Relaxed structures: I4/mmm Ca4P2O(001) on P63/mmc MoS2(0001)

5 cells of Ca4P2O(001) on 12 of MoS2(0001), with [1-10] along [11-20]; the film is strained by +4.1% and +0.1% in the plane and −0.8% along its normal. The learned potential PET-MAD placed the film on the substrate, for up to three pairs of terminations. DFT then relaxed up to 6 Å on each side of the interface, with the rest of the substrate held and the rest of the film rigid, and the same atoms of each slab alone.

The strained slab of I4/mmm Ca4P2O(001) alone (60 Ca, 15 O and 30 P atoms), relaxed in r2SCAN+rVV10:
105
Lattice="6.3495 0 0 -3.1748 16.4966 0 0 0 33.6" pbc="T T F"
Ca 4.641 0.73 6.873
Ca 1.462 4.057 6.897
Ca 4.644 7.012 6.856
Ca 1.459 10.867 6.854
Ca -1.704 13.799 6.893
P 1.466 0.694 7.323
P 4.642 3.986 7.324
P 1.465 7.14 7.311
P -1.707 10.708 7.31
P 1.464 13.859 7.323
Ca -0.12 8.932 9.245
Ca 3.053 8.931 9.245
O 4.642 0.688 9.291
O 4.641 7.272 9.263
O 1.467 10.592 9.265
O -1.708 13.889 9.34
Ca -0.124 15.537 9.335
Ca 3.058 15.536 9.334
Ca -0.11 2.327 9.354
Ca 3.049 2.332 9.353
O 1.467 3.977 9.356
Ca -0.115 5.628 9.404
Ca 3.047 5.629 9.401
Ca -0.127 12.236 9.406
Ca 3.064 12.233 9.401
P 1.467 0.686 11.383
P 4.642 3.986 11.383
P 1.467 7.285 11.383
P -1.708 10.584 11.383
P 1.467 13.883 11.383
Ca 4.641 0.686 11.947
Ca 1.466 3.986 11.947
Ca 4.641 7.285 11.947
Ca 1.466 10.584 11.947
Ca -1.709 13.884 11.947
Ca 1.466 0.687 14.237
Ca 4.641 3.987 14.237
Ca 1.466 7.286 14.237
Ca -1.709 10.585 14.237
Ca 1.466 13.884 14.237
P 4.639 0.686 14.801
P 1.465 3.985 14.801
P 4.639 7.285 14.801
P 1.465 10.584 14.801
P -1.71 13.883 14.801
O 1.466 0.688 16.813
Ca -0.121 2.337 16.814
Ca 3.054 2.337 16.814
O 4.641 3.987 16.813
Ca -0.121 5.636 16.814
Ca 3.053 5.636 16.814
O 1.466 7.287 16.813
Ca -0.121 8.935 16.814
Ca 3.054 8.935 16.814
O -1.709 10.586 16.813
Ca -0.121 12.234 16.814
Ca 3.053 12.235 16.814
O 1.466 13.885 16.813
Ca -0.121 15.534 16.814
Ca 3.054 15.534 16.814
P 4.642 0.686 18.827
P 1.467 3.986 18.827
P 4.642 7.285 18.827
P 1.467 10.584 18.827
P -1.708 13.883 18.827
Ca 1.466 0.686 19.39
Ca 4.641 3.986 19.39
Ca 1.466 7.285 19.39
Ca -1.709 10.584 19.39
Ca 1.466 13.884 19.39
Ca 4.641 0.687 21.681
Ca 1.466 3.987 21.681
Ca 4.641 7.286 21.681
Ca 1.466 10.585 21.681
Ca -1.709 13.884 21.681
P 1.465 0.686 22.245
P 4.64 3.985 22.245
P 1.465 7.285 22.245
P -1.71 10.584 22.245
P 1.465 13.883 22.245
O 4.641 0.685 24.316
Ca -0.121 2.332 24.274
Ca 3.051 2.333 24.273
O 1.466 3.985 24.316
Ca -0.124 5.632 24.273
Ca 3.054 5.632 24.274
O 4.641 7.284 24.316
Ca -0.121 8.931 24.274
Ca 3.051 8.931 24.273
O 1.466 10.583 24.316
Ca -0.124 12.231 24.273
Ca 3.054 12.23 24.274
O -1.709 13.883 24.316
Ca -0.121 15.53 24.274
Ca 3.051 15.53 24.273
P 1.463 0.676 26.304
P 4.638 3.976 26.304
P 1.463 7.275 26.304
P -1.712 10.574 26.304
P 1.463 13.874 26.304
Ca 4.642 0.696 26.745
Ca 1.468 3.996 26.745
Ca 4.643 7.295 26.745
Ca 1.468 10.594 26.745
Ca -1.707 13.894 26.745
